Relaxed structures from a DFT study of AlH3(N(CH3)3) adsorbed on Ir(111) precovered with 11.6 Al per nm²

They can include metastable forms and reference structures, such as a clean host or a free molecule. Learned potentials proposed many of the starting structures, and made any amorphous part.

A slab (Al13C3H12Ir96N), relaxed in rev-vdW-DF2 with the first 64 atoms held:
125
Lattice="10.9144 0 0 -5.4572 9.4522 0 0 0 32.5" pbc="T T F"
Ir 1.364 0.788 6
Ir 4.093 0.788 6
Ir 6.822 0.788 6
Ir 9.55 0.788 6
Ir 0 3.151 6
Ir 2.729 3.151 6
Ir 5.457 3.151 6
Ir 8.186 3.151 6
Ir -1.364 5.514 6
Ir 1.364 5.514 6
Ir 4.093 5.514 6
Ir 6.822 5.514 6
Ir -2.729 7.877 6
Ir 0 7.877 6
Ir 2.729 7.877 6
Ir 5.457 7.877 6
Ir 0 0 8.228
Ir 2.729 0 8.228
Ir 5.457 0 8.228
Ir 8.186 0 8.228
Ir -1.364 2.363 8.228
Ir 1.364 2.363 8.228
Ir 4.093 2.363 8.228
Ir 6.822 2.363 8.228
Ir -2.729 4.726 8.228
Ir 0 4.726 8.228
Ir 2.729 4.726 8.228
Ir 5.457 4.726 8.228
Ir -4.093 7.089 8.228
Ir -1.364 7.089 8.228
Ir 1.364 7.089 8.228
Ir 4.093 7.089 8.228
Ir 0 1.575 10.456
Ir 2.729 1.575 10.456
Ir 5.457 1.575 10.456
Ir 8.186 1.575 10.456
Ir -1.364 3.938 10.456
Ir 1.364 3.938 10.456
Ir 4.093 3.938 10.456
Ir 6.822 3.938 10.456
Ir -2.729 6.301 10.456
Ir 0 6.301 10.456
Ir 2.729 6.301 10.456
Ir 5.457 6.301 10.456
Ir -4.093 8.665 10.456
Ir -1.364 8.665 10.456
Ir 1.364 8.665 10.456
Ir 4.093 8.665 10.456
Ir 1.364 0.788 12.684
Ir 4.093 0.788 12.684
Ir 6.822 0.788 12.684
Ir 9.55 0.788 12.684
Ir 0 3.151 12.684
Ir 2.729 3.151 12.684
Ir 5.457 3.151 12.684
Ir 8.186 3.151 12.684
Ir -1.364 5.514 12.684
Ir 1.364 5.514 12.684
Ir 4.093 5.514 12.684
Ir 6.822 5.514 12.684
Ir -2.729 7.877 12.684
Ir 0 7.877 12.684
Ir 2.729 7.877 12.684
Ir 5.457 7.877 12.684
Ir 0 0.002 14.871
Ir 5.454 0.018 14.911
Ir -1.362 2.362 14.894
Ir 1.371 2.364 14.877
Ir 4.121 2.354 14.929
Ir 6.808 2.361 14.913
Ir 0.003 4.724 14.875
Ir 2.732 4.717 14.899
Ir 5.463 4.715 14.902
Ir 8.165 4.726 14.905
Ir -4.089 7.082 14.898
Ir -1.367 7.104 14.897
Ir 1.368 7.09 14.9
Ir 4.095 7.081 14.881
Ir -2.714 9.444 14.877
Ir 2.729 9.449 14.888
Ir 8.216 1.547 17.098
Ir 0.002 1.569 17.137
Ir 2.717 1.567 17.072
Ir -1.342 3.937 17.082
Ir 4.066 3.936 17.146
Ir 0.018 6.292 17.085
Ir 5.442 6.317 17.136
Ir -4.11 8.677 17.1
Ir 1.387 8.67 17.113
Ir 6.854 3.921 17.243
Ir -2.707 6.31 17.179
Ir 2.729 6.31 17.157
Ir -1.334 8.674 17.232
Ir 4.109 8.652 17.154
Ir 1.363 3.93 17.251
Ir 5.438 1.619 17.669
Al 2.578 0.13 19.119
Al 2.799 2.955 19.137
Al 5.332 4.771 19.101
Al 9.641 0.716 19.181
Al 7.306 2.31 19.226
Al -0.185 3.164 19.208
Al -2.559 4.739 19.19
Al 1.281 5.623 19.205
Al -1.254 6.996 19.197
Al 6.67 7.227 19.168
Al 2.757 7.882 19.19
Al 0.215 9.173 19.257
Al 4.883 2.112 20.422
H 5.267 4.046 20.592
H 5.224 0.377 20.78
H 6.642 2.246 20.781
H 2.577 1.349 22.298
H 3.041 3.743 22.273
N 4.491 2.223 22.531
H 3.896 0.187 22.61
H 4.673 4.329 22.702
C 3.497 1.175 22.872
C 3.929 3.547 22.892
H 6.16 1.012 23.008
H 6.468 2.77 23.058
C 5.739 1.985 23.294
H 3.273 1.211 23.952
H 3.645 3.555 23.959
H 5.528 1.99 24.378
